Relaxed structures from a DFT study of these cases:
- the reaction [C2H2O2]H* + RuO4 → [C2H2O2]ORuO2(OH)* at a full inhibitor layer of acetic acid (bound by AcOH + OH* → C2H3O2* + H2O; 3.4 per nm²), less one molecule per cell, on amorphous SiO2 with 4.1 OH per nm²
- RuO4 adsorbed on a full inhibitor layer of acetic acid (bound by AcOH + OH* → C2H3O2* + H2O; 3.4 per nm²), less one molecule per cell, on amorphous SiO2 with 4.1 OH per nm²
- the reaction O-H* + RuO4 → O-RuO3(OH)* at a full inhibitor layer of acetic acid (bound by AcOH + OH* → C2H3O2* + H2O; 3.4 per nm²), less one molecule per cell, on amorphous SiO2 with 4.1 OH per nm²
- the reaction O-H* + RuO4 → O-RuO3(OH)* at a full inhibitor layer of acetic acid (bound by AcOH + OH* → C2H3O2* + H2O; 3.4 per nm²) on amorphous SiO2 with 4.1 OH per nm²
- the reaction [C2H2O2]H* + RuO4 → [C2H2O2]ORuO2(OH)* at a full inhibitor layer of acetic acid (bound by AcOH + OH* → C2H3O2* + H2O; 3.4 per nm²) on amorphous SiO2 with 4.1 OH per nm²
- RuO4 adsorbed on a full inhibitor layer of acetic acid (bound by AcOH + OH* → C2H3O2* + H2O; 3.4 per nm²) on amorphous SiO2 with 4.1 OH per nm²

They can include metastable forms and reference structures, such as a clean host or a free molecule. Learned potentials proposed many of the starting structures, and made any amorphous part.

A slab (C10H22O69RuSi29), relaxed in r2SCAN+rVV10 with the first 34 atoms held:
131
Lattice="12.0481 0 0 -0.1842 12.0409 0 0 0 27.5" pbc="T T F"
H 6.495 8.504 6
H 1.397 2.37 6.221
H 5.891 4.253 6.189
H 11.44 11.547 6.235
O 0.269 11.591 6.618
O 0.771 2.226 6.933
O 8.161 3.645 7.092
H 10.633 4.226 7.212
Si 6.606 3.958 7.436
Si 6.571 8.685 7.449
Si 0.771 0.764 7.654
O 7.192 10.182 7.743
H 2.94 4.14 7.884
Si 9.444 3.98 8.027
O 5.941 2.668 8.148
O 7.549 7.546 8.092
O 5.076 8.57 8.086
O 2.237 0.405 8.21
O 6.488 5.182 8.481
O 9.145 0.083 8.704
O 11.695 0.874 8.784
O 9.067 5.368 8.81
O 3.884 10.753 8.875
O 9.703 2.679 8.951
Si 7.654 6.183 8.968
Si 7.948 10.878 9
Si 3.326 0.06 9.347
Si 10.2 1.178 9.301
Si 4.285 9.267 9.312
O 8.806 9.659 9.647
O 2.968 8.441 9.835
O 6.863 11.426 10.101
O 5.329 9.28 10.562
O 2.308 11.819 10.685
Si 3.002 4.295 9.33
O 2.997 5.889 9.48
O 4.473 1.163 9.659
Si 5.353 2.518 9.657
O 4.374 3.747 9.989
O 1.793 3.569 10.129
O 7.304 6.453 10.519
Si 2.841 7.026 10.587
O 6.541 2.64 10.766
O 10.338 1.103 10.907
Si 9.193 9.471 11.218
O 1.408 6.792 11.311
O 10.681 9.98 11.499
O 11.744 3.279 11.575
O 4.131 7.043 11.589
Si 1.317 3.309 11.661
O 9.002 7.958 11.737
Si 7.105 11.488 11.711
O 9.051 3.178 11.759
Si 10.464 2.368 11.925
Si 4.973 8.407 11.925
Si 7.608 2.461 11.964
Si 7.663 7.074 11.959
Si 1.983 0.288 12.127
O 7.919 0.88 12.072
O 8.181 10.368 12.092
O 1.967 1.919 12.211
O 0.287 11.823 12.279
O 6.408 7.953 12.523
O 1.759 4.572 12.601
O 5.868 11.29 12.74
Si 1.22 6.101 12.783
Si 11.423 10.614 12.786
O 4.016 9.25 12.912
O 7.968 5.916 13.034
O 2.729 11.582 13.216
O 10.731 1.823 13.42
O 7.07 2.861 13.448
O 11.751 6.072 13.387
O 0.264 9.393 13.358
O 1.959 7.218 13.717
O 10.345 11.245 13.853
Si 3.345 10.291 13.963
H 5.602 4.74 14.054
H 5.186 6.439 14.207
Si 10.24 0.693 14.447
Si 1.157 8.486 14.362
Si 5.878 11.394 14.38
Si 8.551 5.689 14.519
O 9.214 4.223 14.595
C 5.212 5.489 14.746
O 6.145 0.887 14.824
O 8.712 1.067 14.82
Si 7.351 1.945 14.768
Si 11.284 6.514 14.89
O 9.699 6.8 14.865
O 2.298 9.484 14.917
O 7.144 10.473 14.903
O 4.501 10.812 14.949
H 4.208 5.225 15.071
O 0.984 0.26 15.192
O 1.579 4.895 15.442
O 0.072 7.826 15.385
H 9.429 3.892 15.496
O 7.415 5.922 15.674
H 9.358 9.539 15.768
O 10.978 0.759 15.932
C 6.105 5.641 15.93
O 11.505 5.322 16.021
C 0.214 0.363 16.113
O 7.173 2.848 16.125
C 0.642 4.681 16.172
O 5.247 8.38 16.207
C 7.473 10.427 16.225
H 8.141 8.434 16.372
C 8.553 9.439 16.497
O 6.916 11.116 17.043
O 9.174 3.213 17.069
O 5.745 5.585 17.077
O 2.887 7.275 17.134
C 7.984 3.016 17.194
H 1.513 3.1 17.287
H 11.756 3.132 17.287
C 0.624 3.723 17.314
C 0.525 0.044 17.537
Ru 4.149 8.334 17.488
H 8.917 9.557 17.513
O 3.522 9.874 17.734
H 1.417 12.025 17.678
H -0.099 11.11 17.766
H 0.07 0.769 18.21
H 0.606 4.294 18.245
C 7.246 2.962 18.481
H 6.455 3.714 18.455
H 6.769 1.984 18.571
O 4.928 7.853 18.896
H 7.922 3.14 19.311

A slab (C10H22O69RuSi29), relaxed in r2SCAN+rVV10 with the first 34 atoms held:
131
Lattice="12.0481 0 0 -0.1842 12.0409 0 0 0 27.5" pbc="T T F"
H 6.495 8.504 6
H 1.397 2.37 6.221
H 5.891 4.253 6.189
H 11.44 11.547 6.235
O 0.269 11.591 6.618
O 0.771 2.226 6.933
O 8.161 3.645 7.092
H 10.633 4.226 7.212
Si 6.606 3.958 7.436
Si 6.571 8.685 7.449
Si 0.771 0.764 7.654
O 7.192 10.182 7.743
H 2.94 4.14 7.884
Si 9.444 3.98 8.027
O 5.941 2.668 8.148
O 7.549 7.546 8.092
O 5.076 8.57 8.086
O 2.237 0.405 8.21
O 6.488 5.182 8.481
O 9.145 0.083 8.704
O 11.695 0.874 8.784
O 9.067 5.368 8.81
O 3.884 10.753 8.875
O 9.703 2.679 8.951
Si 7.654 6.183 8.968
Si 7.948 10.878 9
Si 3.326 0.06 9.347
Si 10.2 1.178 9.301
Si 4.285 9.267 9.312
O 8.806 9.659 9.647
O 2.968 8.441 9.835
O 6.863 11.426 10.101
O 5.329 9.28 10.562
O 2.308 11.819 10.685
Si 3.002 4.295 9.33
O 2.993 5.888 9.483
O 4.473 1.163 9.659
Si 5.353 2.519 9.656
O 4.374 3.748 9.989
O 1.793 3.567 10.129
O 7.304 6.453 10.519
Si 2.84 7.027 10.588
O 6.541 2.64 10.766
O 10.338 1.103 10.907
Si 9.193 9.471 11.218
O 1.408 6.796 11.315
O 10.681 9.979 11.499
O 11.744 3.28 11.575
O 4.13 7.043 11.59
Si 1.317 3.309 11.661
O 9 7.958 11.738
Si 7.105 11.488 11.711
O 9.052 3.178 11.758
Si 10.465 2.368 11.925
Si 4.971 8.407 11.925
Si 7.608 2.461 11.963
Si 7.661 7.074 11.959
Si 1.983 0.288 12.127
O 7.919 0.88 12.073
O 8.181 10.369 12.092
O 1.967 1.919 12.211
O 0.288 11.822 12.278
O 6.406 7.953 12.523
O 1.759 4.574 12.599
O 5.867 11.292 12.738
Si 1.219 6.102 12.784
Si 11.424 10.613 12.784
O 4.013 9.252 12.91
O 7.964 5.916 13.035
O 2.729 11.583 13.217
O 10.731 1.823 13.42
O 7.071 2.859 13.448
O 11.75 6.073 13.388
O 0.264 9.392 13.357
O 1.959 7.218 13.721
O 10.348 11.245 13.853
Si 3.343 10.291 13.964
H 5.613 4.692 14.074
H 5.194 6.391 14.188
Si 10.241 0.693 14.447
Si 1.156 8.487 14.363
Si 5.878 11.395 14.378
Si 8.551 5.689 14.519
O 9.218 4.224 14.591
C 5.219 5.454 14.748
O 6.146 0.887 14.825
O 8.713 1.065 14.82
Si 7.353 1.943 14.768
Si 11.282 6.516 14.891
O 9.697 6.802 14.863
O 2.295 9.487 14.918
O 7.146 10.474 14.897
O 4.502 10.811 14.947
H 4.215 5.195 15.075
O 0.99 0.288 15.189
O 1.571 4.89 15.44
O 0.069 7.828 15.386
H 9.435 3.892 15.49
O 7.417 5.916 15.677
H 9.315 9.46 15.739
O 10.978 0.758 15.932
C 6.108 5.63 15.932
O 11.499 5.323 16.022
C 0.218 0.377 16.111
O 7.178 2.846 16.125
O 5.274 8.364 16.144
C 0.633 4.673 16.166
C 7.463 10.412 16.22
H 8.087 8.415 16.428
C 8.531 9.412 16.494
O 6.902 11.094 17.041
O 9.182 3.208 17.064
O 5.745 5.589 17.079
C 7.993 3.009 17.192
H 1.475 3.052 17.241
O 2.962 7.315 17.236
H 11.721 3.152 17.302
C 0.611 3.708 17.301
C 0.534 0.051 17.533
Ru 4.252 8.368 17.488
H 8.929 9.559 17.495
H 1.61 0.021 17.678
O 3.652 9.921 17.722
H -0.061 11.102 17.748
H 0.055 0.754 18.213
H 0.65 4.273 18.236
C 7.26 2.948 18.481
H 6.492 3.725 18.474
H 6.753 1.984 18.555
O 5.108 7.923 18.864
H 7.944 3.093 19.312

A slab (C10H22O69RuSi29), relaxed in r2SCAN+rVV10 with the first 34 atoms held:
131
Lattice="12.0481 0 0 -0.1842 12.0409 0 0 0 27.5" pbc="T T F"
H 6.495 8.504 6
H 1.397 2.37 6.221
H 5.891 4.253 6.189
H 11.44 11.547 6.235
O 0.269 11.591 6.618
O 0.771 2.226 6.933
O 8.161 3.645 7.092
H 10.633 4.226 7.212
Si 6.606 3.958 7.436
Si 6.571 8.685 7.449
Si 0.771 0.764 7.654
O 7.192 10.182 7.743
H 2.94 4.14 7.884
Si 9.444 3.98 8.027
O 5.941 2.668 8.148
O 7.549 7.546 8.092
O 5.076 8.57 8.086
O 2.237 0.405 8.21
O 6.488 5.182 8.481
O 9.145 0.083 8.704
O 11.695 0.874 8.784
O 9.067 5.368 8.81
O 3.884 10.753 8.875
O 9.703 2.679 8.951
Si 7.654 6.183 8.968
Si 7.948 10.878 9
Si 3.326 0.06 9.347
Si 10.2 1.178 9.301
Si 4.285 9.267 9.312
O 8.806 9.659 9.647
O 2.968 8.441 9.835
O 6.863 11.426 10.101
O 5.329 9.28 10.562
O 2.308 11.819 10.685
Si 3.002 4.294 9.33
O 2.995 5.888 9.482
O 4.474 1.163 9.659
Si 5.353 2.519 9.657
O 4.373 3.747 9.989
O 1.792 3.566 10.127
O 7.303 6.454 10.519
Si 2.84 7.026 10.588
O 6.541 2.64 10.767
O 10.338 1.102 10.907
Si 9.193 9.471 11.218
O 1.407 6.795 11.312
O 10.681 9.98 11.497
O 11.743 3.279 11.574
O 4.13 7.043 11.589
Si 1.316 3.308 11.659
O 9.001 7.958 11.738
Si 7.105 11.487 11.712
O 9.051 3.177 11.76
Si 10.465 2.367 11.925
Si 4.972 8.407 11.925
Si 7.607 2.46 11.965
Si 7.662 7.074 11.959
Si 1.984 0.288 12.127
O 7.919 0.879 12.072
O 8.18 10.368 12.092
O 1.967 1.919 12.211
O 0.289 11.822 12.279
O 6.407 7.953 12.523
O 1.759 4.573 12.596
O 5.868 11.291 12.742
Si 1.219 6.1 12.782
Si 11.424 10.612 12.784
O 4.015 9.251 12.911
O 7.965 5.916 13.034
O 2.731 11.584 13.217
O 10.734 1.821 13.421
O 11.749 6.073 13.385
O 0.264 9.39 13.355
O 7.07 2.858 13.45
O 1.959 7.217 13.718
O 10.346 11.243 13.851
H 5.619 4.761 14.033
Si 3.345 10.292 13.963
H 5.155 6.443 14.229
Si 10.241 0.691 14.447
Si 1.157 8.485 14.36
Si 5.878 11.393 14.382
Si 8.552 5.686 14.516
O 9.219 4.222 14.585
C 5.213 5.482 14.745
O 6.146 0.886 14.828
O 8.713 1.064 14.817
Si 7.353 1.943 14.77
Si 11.283 6.515 14.888
O 9.697 6.799 14.863
O 2.296 9.485 14.914
O 7.145 10.473 14.902
O 4.502 10.809 14.95
H 4.218 5.185 15.07
O 0.984 0.248 15.196
O 1.568 4.88 15.425
O 0.07 7.826 15.383
H 9.441 3.887 15.482
O 7.418 5.912 15.674
H 9.363 9.538 15.752
O 10.977 0.755 15.932
C 6.106 5.637 15.929
O 11.501 5.322 16.018
C 0.212 0.355 16.116
O 7.182 2.845 16.129
C 0.633 4.667 16.157
O 5.269 8.379 16.229
C 7.482 10.429 16.222
H 8.152 8.436 16.374
C 8.565 9.441 16.488
O 6.932 11.119 17.043
O 9.195 3.201 17.051
O 5.743 5.591 17.075
O 2.904 7.232 17.087
C 8.004 3.018 17.189
H 1.491 3.063 17.245
H 11.736 3.122 17.268
C 0.612 3.7 17.29
C 0.519 0.037 17.541
Ru 4.143 8.302 17.483
H 8.94 9.564 17.5
O 3.487 9.831 17.729
H 1.409 11.985 17.678
H -0.138 11.123 17.784
H 0.092 0.785 18.208
H 0.614 4.262 18.227
C 7.277 2.995 18.482
H 6.528 3.789 18.464
H 6.749 2.044 18.578
O 4.892 7.82 18.907
H 7.969 3.14 19.306

A slab (C10H22O65Si29), relaxed in r2SCAN+rVV10 with the first 34 atoms held:
126
Lattice="12.0481 0 0 -0.1842 12.0409 0 0 0 27.5" pbc="T T F"
H 6.495 8.504 6
H 1.397 2.37 6.221
H 5.891 4.253 6.189
H 11.44 11.547 6.235
O 0.269 11.591 6.618
O 0.771 2.226 6.933
O 8.161 3.645 7.092
H 10.633 4.226 7.212
Si 6.606 3.958 7.436
Si 6.571 8.685 7.449
Si 0.771 0.764 7.654
O 7.192 10.182 7.743
H 2.94 4.14 7.884
Si 9.444 3.98 8.027
O 5.941 2.668 8.148
O 7.549 7.546 8.092
O 5.076 8.57 8.086
O 2.237 0.405 8.21
O 6.488 5.182 8.481
O 9.145 0.083 8.704
O 11.695 0.874 8.784
O 9.067 5.368 8.81
O 3.884 10.753 8.875
O 9.703 2.679 8.951
Si 7.654 6.183 8.968
Si 7.948 10.878 9
Si 3.326 0.06 9.347
Si 10.2 1.178 9.301
Si 4.285 9.267 9.312
O 8.806 9.659 9.647
O 2.968 8.441 9.835
O 6.863 11.426 10.101
O 5.329 9.28 10.562
O 2.308 11.819 10.685
Si 3.003 4.296 9.329
O 2.999 5.89 9.473
O 4.473 1.163 9.66
Si 5.353 2.52 9.656
O 4.373 3.748 9.988
O 1.794 3.573 10.133
O 7.306 6.457 10.52
Si 2.843 7.024 10.583
O 6.543 2.646 10.762
O 10.338 1.104 10.908
Si 9.199 9.474 11.215
O 1.41 6.786 11.306
O 10.687 9.992 11.486
O 11.746 3.28 11.573
O 4.134 7.038 11.584
Si 1.319 3.309 11.664
O 9.005 7.963 11.738
Si 7.108 11.484 11.711
O 9.049 3.178 11.764
Si 10.465 2.372 11.924
Si 4.971 8.405 11.922
Si 7.602 2.464 11.964
Si 7.664 7.079 11.959
Si 1.999 0.287 12.134
O 7.907 0.882 12.071
O 8.193 10.375 12.091
O 1.972 1.919 12.213
O 0.307 11.816 12.298
O 6.408 7.958 12.522
O 1.759 4.571 12.608
O 5.879 11.263 12.746
Si 1.221 6.102 12.779
Si 11.423 10.613 12.782
O 4.005 9.244 12.904
O 7.966 5.925 13.038
O 2.759 11.594 13.225
O 10.737 1.829 13.42
O 7.054 2.863 13.445
O 11.754 6.071 13.386
O 0.236 9.375 13.357
O 1.959 7.223 13.711
O 10.342 11.251 13.843
Si 3.351 10.285 13.968
H 5.6 4.804 14.093
H 5.126 6.477 14.316
Si 10.231 0.698 14.437
Si 1.153 8.488 14.356
Si 5.888 11.377 14.384
Si 8.543 5.718 14.53
O 9.186 4.243 14.614
O 6.128 0.878 14.807
O 8.7 1.07 14.792
Si 7.333 1.939 14.76
C 5.203 5.513 14.823
Si 11.284 6.518 14.886
O 9.704 6.822 14.853
O 2.278 9.501 14.904
O 7.159 10.479 14.933
O 4.528 10.757 14.958
O 0.973 0.264 15.228
H 4.219 5.199 15.161
O 0.085 7.817 15.392
H 9.397 3.91 15.515
O 1.57 4.913 15.483
O 7.419 5.997 15.681
H 9.44 9.59 15.719
O 10.951 0.759 15.929
O 11.481 5.317 16.013
C 6.128 5.646 15.987
C 0.185 0.369 16.133
O 7.163 2.83 16.123
C 0.612 4.671 16.175
C 7.603 10.539 16.222
H 8.237 8.528 16.411
C 8.666 9.529 16.485
O 7.16 11.329 17.017
O 9.158 3.197 17.075
O 5.825 5.52 17.139
C 7.974 2.966 17.197
H 11.706 3.062 17.178
H 1.459 3.064 17.271
C 0.557 3.669 17.278
H 9.081 9.677 17.478
C 0.468 0.063 17.567
H 1.54 0 17.728
H -0.169 11.137 17.801
H 0.007 0.8 18.222
H 0.473 4.199 18.229
H 6.796 1.839 18.526
C 7.246 2.833 18.482
H 6.439 3.567 18.496
H 7.922 2.988 19.316

A slab (C10H22O69RuSi29), relaxed in r2SCAN+rVV10 with the first 34 atoms held:
131
Lattice="12.0481 0 0 -0.1842 12.0409 0 0 0 27.5" pbc="T T F"
H 6.495 8.504 6
H 1.397 2.37 6.221
H 5.891 4.253 6.189
H 11.44 11.547 6.235
O 0.269 11.591 6.618
O 0.771 2.226 6.933
O 8.161 3.645 7.092
H 10.633 4.226 7.212
Si 6.606 3.958 7.436
Si 6.571 8.685 7.449
Si 0.771 0.764 7.654
O 7.192 10.182 7.743
H 2.94 4.14 7.884
Si 9.444 3.98 8.027
O 5.941 2.668 8.148
O 7.549 7.546 8.092
O 5.076 8.57 8.086
O 2.237 0.405 8.21
O 6.488 5.182 8.481
O 9.145 0.083 8.704
O 11.695 0.874 8.784
O 9.067 5.368 8.81
O 3.884 10.753 8.875
O 9.703 2.679 8.951
Si 7.654 6.183 8.968
Si 7.948 10.878 9
Si 3.326 0.06 9.347
Si 10.2 1.178 9.301
Si 4.285 9.267 9.312
O 8.806 9.659 9.647
O 2.968 8.441 9.835
O 6.863 11.426 10.101
O 5.329 9.28 10.562
O 2.308 11.819 10.685
Si 3.006 4.301 9.326
O 3.016 5.895 9.459
O 4.475 1.164 9.661
Si 5.353 2.522 9.659
O 4.373 3.749 9.988
O 1.795 3.587 10.134
O 7.336 6.405 10.542
Si 2.843 7.022 10.574
O 6.531 2.662 10.781
O 10.32 1.087 10.91
Si 9.201 9.469 11.215
O 1.4 6.78 11.269
O 10.693 9.977 11.488
O 11.742 3.26 11.553
O 4.124 7.038 11.585
O 9.056 3.187 11.73
Si 1.313 3.314 11.66
O 8.994 7.96 11.733
Si 7.108 11.481 11.709
Si 10.458 2.365 11.907
Si 4.959 8.409 11.921
Si 7.608 2.487 11.97
Si 7.664 7.063 11.978
Si 1.986 0.289 12.13
O 7.862 0.895 12.099
O 8.219 10.398 12.088
O 1.969 1.924 12.208
O 0.288 11.827 12.287
O 6.401 7.962 12.488
O 1.712 4.582 12.612
O 5.872 11.2 12.715
Si 1.187 6.124 12.751
Si 11.418 10.615 12.782
O 3.994 9.242 12.909
O 7.948 5.993 13.167
O 2.726 11.581 13.219
O 11.703 6.147 13.315
O 10.685 1.865 13.427
O 0.226 9.388 13.381
O 7.172 2.934 13.479
O 1.947 7.235 13.674
O 10.344 11.27 13.841
H 5.26 5.977 13.97
Si 3.335 10.281 13.972
Si 5.862 11.362 14.346
Si 10.218 0.706 14.44
Si 1.155 8.487 14.361
O 6.079 0.897 14.655
Si 7.31 1.907 14.731
Si 8.244 6.355 14.739
O 8.689 1.068 14.821
Si 11.225 6.588 14.816
O 9.704 7.08 14.776
O 2.267 9.505 14.915
O 7.168 10.553 14.942
O 4.491 10.819 14.943
C 5.164 6.133 15.047
O 0.999 0.46 15.196
O 7.169 7.506 15.204
H 4.112 6.16 15.318
O 0.113 7.79 15.4
O 1.473 4.993 15.453
H 5.659 5.293 15.539
C 5.831 7.413 15.457
O 8.255 5.138 15.773
O 11.332 5.282 15.839
O 10.952 0.794 15.923
H 9.299 9.627 15.873
O 5.273 8.338 15.976
C 0.212 0.476 16.108
O 7.196 2.745 16.121
C 0.49 4.714 16.095
H 4.525 2.256 16.334
C 7.465 10.672 16.266
H 9.32 3.725 16.519
C 8.616 9.829 16.695
H 8.211 8.871 17.029
O 6.839 11.411 16.987
C 6.364 2.966 17.124
H 11.652 3.081 17.142
C 5.135 2.136 17.232
C 0.451 3.759 17.238
H 5.416 1.082 17.284
H 1.393 3.22 17.296
C 0.521 0.131 17.527
O 9.369 3.795 17.486
H 9.115 10.307 17.535
H 1.595 0.127 17.685
O 7.014 6.337 17.683
O 9.632 6.559 17.691
H -0.052 11.168 17.721
O 6.634 3.841 17.932
Ru 8.415 5.407 17.858
H 4.579 2.438 18.114
H 0.016 0.808 18.214
H 0.285 4.322 18.159
O 8.461 4.969 19.48

A slab (C10H22O69RuSi29), relaxed in r2SCAN+rVV10 with the first 34 atoms held:
131
Lattice="12.0481 0 0 -0.1842 12.0409 0 0 0 27.5" pbc="T T F"
H 6.495 8.504 6
H 1.397 2.37 6.221
H 5.891 4.253 6.189
H 11.44 11.547 6.235
O 0.269 11.591 6.618
O 0.771 2.226 6.933
O 8.161 3.645 7.092
H 10.633 4.226 7.212
Si 6.606 3.958 7.436
Si 6.571 8.685 7.449
Si 0.771 0.764 7.654
O 7.192 10.182 7.743
H 2.94 4.14 7.884
Si 9.444 3.98 8.027
O 5.941 2.668 8.148
O 7.549 7.546 8.092
O 5.076 8.57 8.086
O 2.237 0.405 8.21
O 6.488 5.182 8.481
O 9.145 0.083 8.704
O 11.695 0.874 8.784
O 9.067 5.368 8.81
O 3.884 10.753 8.875
O 9.703 2.679 8.951
Si 7.654 6.183 8.968
Si 7.948 10.878 9
Si 3.326 0.06 9.347
Si 10.2 1.178 9.301
Si 4.285 9.267 9.312
O 8.806 9.659 9.647
O 2.968 8.441 9.835
O 6.863 11.426 10.101
O 5.329 9.28 10.562
O 2.308 11.819 10.685
Si 3.006 4.3 9.326
O 3.016 5.895 9.459
O 4.475 1.164 9.661
Si 5.353 2.522 9.659
O 4.373 3.749 9.988
O 1.796 3.586 10.135
O 7.336 6.405 10.542
Si 2.843 7.022 10.574
O 6.532 2.661 10.781
O 10.32 1.087 10.91
Si 9.201 9.469 11.215
O 1.4 6.779 11.269
O 10.693 9.975 11.489
O 11.742 3.26 11.554
O 4.125 7.038 11.584
O 9.056 3.186 11.732
Si 1.314 3.312 11.661
O 8.993 7.96 11.733
Si 7.108 11.481 11.709
Si 10.459 2.364 11.908
Si 4.958 8.409 11.921
Si 7.609 2.486 11.971
Si 7.663 7.063 11.978
Si 1.985 0.287 12.13
O 7.863 0.895 12.1
O 8.218 10.397 12.088
O 1.968 1.922 12.209
O 0.288 11.825 12.286
O 6.401 7.963 12.488
O 1.713 4.582 12.612
O 5.871 11.202 12.713
Si 1.187 6.123 12.75
Si 11.418 10.613 12.783
O 3.994 9.241 12.909
O 7.945 5.995 13.168
O 2.725 11.579 13.219
O 11.704 6.145 13.316
O 10.686 1.863 13.428
O 0.226 9.387 13.383
O 7.171 2.933 13.48
O 1.947 7.233 13.674
O 10.342 11.268 13.841
H 5.254 5.997 13.975
Si 3.335 10.28 13.972
Si 5.862 11.362 14.345
Si 10.217 0.704 14.44
Si 1.156 8.485 14.362
O 6.079 0.896 14.656
Si 7.31 1.907 14.732
Si 8.242 6.357 14.74
O 8.689 1.068 14.821
Si 11.226 6.586 14.817
O 9.704 7.078 14.776
O 2.269 9.502 14.916
O 7.168 10.552 14.938
O 4.491 10.818 14.943
C 5.161 6.15 15.053
O 0.991 0.422 15.202
O 7.174 7.512 15.208
H 4.11 6.182 15.326
O 0.114 7.787 15.4
O 1.473 4.991 15.458
H 5.654 5.306 15.543
C 5.836 7.424 15.467
O 8.248 5.139 15.773
O 11.331 5.28 15.839
O 10.95 0.79 15.925
H 9.286 9.595 15.854
O 5.285 8.349 15.995
C 0.204 0.454 16.113
O 7.195 2.744 16.122
C 0.489 4.711 16.098
H 4.528 2.246 16.346
C 7.469 10.668 16.261
H 9.314 3.732 16.516
C 8.625 9.829 16.685
O 6.843 11.403 16.985
C 6.367 2.96 17.13
H 11.656 3.067 17.128
H 8.223 8.887 17.065
C 5.142 2.123 17.24
C 0.446 3.754 17.239
H 5.428 1.071 17.285
H 1.392 3.225 17.308
C 0.506 0.114 17.535
O 9.367 3.797 17.484
H 9.149 10.331 17.496
H 1.581 0.077 17.688
O 7.006 6.332 17.69
O 9.625 6.563 17.685
H -0.1 11.168 17.743
O 6.637 3.834 17.938
Ru 8.411 5.408 17.858
H 4.588 2.418 18.126
H 0.028 0.817 18.215
H 0.26 4.313 18.158
O 8.465 4.97 19.48

A slab (C10H22O65Si29), relaxed in r2SCAN+rVV10 with the first 34 atoms held:
126
Lattice="12.0481 0 0 -0.1842 12.0409 0 0 0 27.5" pbc="T T F"
H 6.495 8.504 6
H 1.397 2.37 6.221
H 5.891 4.253 6.189
H 11.44 11.547 6.235
O 0.269 11.591 6.618
O 0.771 2.226 6.933
O 8.161 3.645 7.092
H 10.633 4.226 7.212
Si 6.606 3.958 7.436
Si 6.571 8.685 7.449
Si 0.771 0.764 7.654
O 7.192 10.182 7.743
H 2.94 4.14 7.884
Si 9.444 3.98 8.027
O 5.941 2.668 8.148
O 7.549 7.546 8.092
O 5.076 8.57 8.086
O 2.237 0.405 8.21
O 6.488 5.182 8.481
O 9.145 0.083 8.704
O 11.695 0.874 8.784
O 9.067 5.368 8.81
O 3.884 10.753 8.875
O 9.703 2.679 8.951
Si 7.654 6.183 8.968
Si 7.948 10.878 9
Si 3.326 0.06 9.347
Si 10.2 1.178 9.301
Si 4.285 9.267 9.312
O 8.806 9.659 9.647
O 2.968 8.441 9.835
O 6.863 11.426 10.101
O 5.329 9.28 10.562
O 2.308 11.819 10.685
Si 3.004 4.296 9.329
O 2.999 5.89 9.476
O 4.472 1.164 9.659
Si 5.353 2.519 9.656
O 4.375 3.749 9.989
O 1.797 3.571 10.135
O 7.306 6.46 10.515
Si 2.843 7.025 10.584
O 6.543 2.645 10.761
O 10.337 1.104 10.908
Si 9.2 9.482 11.215
O 1.406 6.787 11.303
O 10.686 10.004 11.487
O 11.747 3.278 11.574
O 4.132 7.038 11.587
Si 1.321 3.306 11.665
O 9.013 7.969 11.732
Si 7.103 11.487 11.713
O 9.05 3.179 11.762
Si 10.464 2.372 11.923
Si 7.675 7.084 11.949
Si 4.975 8.403 11.927
Si 7.602 2.467 11.965
Si 2.001 0.284 12.137
O 7.906 0.884 12.077
O 8.188 10.376 12.091
O 1.975 1.918 12.216
O 0.307 11.819 12.304
O 6.413 7.946 12.52
O 1.755 4.572 12.61
O 5.871 11.271 12.743
Si 1.212 6.102 12.774
Si 11.417 10.621 12.787
O 4.009 9.243 12.907
O 7.997 5.919 13.011
O 2.755 11.585 13.225
O 10.734 1.834 13.422
O 7.055 2.877 13.443
O 11.747 6.066 13.389
O 0.22 9.378 13.369
O 1.946 7.223 13.71
H 5.408 5.308 13.784
O 10.333 11.261 13.844
Si 3.356 10.279 13.974
Si 10.222 0.706 14.441
Si 1.145 8.49 14.36
Si 5.886 11.382 14.384
Si 8.544 5.694 14.509
O 9.201 4.227 14.609
H 4.108 6.14 14.689
O 6.126 0.887 14.803
O 8.699 1.095 14.809
Si 7.326 1.952 14.757
C 5.06 5.623 14.77
Si 11.281 6.51 14.892
O 9.697 6.797 14.873
O 2.274 9.498 14.905
O 7.174 10.5 14.912
O 4.524 10.772 14.961
O 0.972 0.261 15.235
H 4.94 4.712 15.362
C 6.08 6.501 15.412
O 0.08 7.809 15.397
H 9.429 3.897 15.503
O 1.585 4.909 15.513
O 7.313 5.888 15.564
H 9.42 9.585 15.701
O 5.905 7.609 15.827
O 10.948 0.761 15.931
O 11.484 5.303 16.013
C 0.176 0.353 16.135
O 7.114 2.842 16.125
C 0.612 4.653 16.179
C 7.575 10.523 16.216
H 8.215 8.536 16.426
C 8.657 9.533 16.478
O 7.082 11.269 17.023
O 9.11 3.225 17.081
H 1.423 2.999 17.234
H 11.671 3.043 17.154
C 7.907 3.105 17.174
C 0.537 3.627 17.259
H 9.081 9.7 17.464
C 0.442 0.01 17.564
H 1.327 11.966 17.735
H 11.834 11.087 17.771
H 12.034 0.739 18.231
H 0.475 4.139 18.223
H 6.385 4.043 18.301
C 7.134 3.261 18.438
H 6.599 2.332 18.644
H 7.798 3.512 19.259
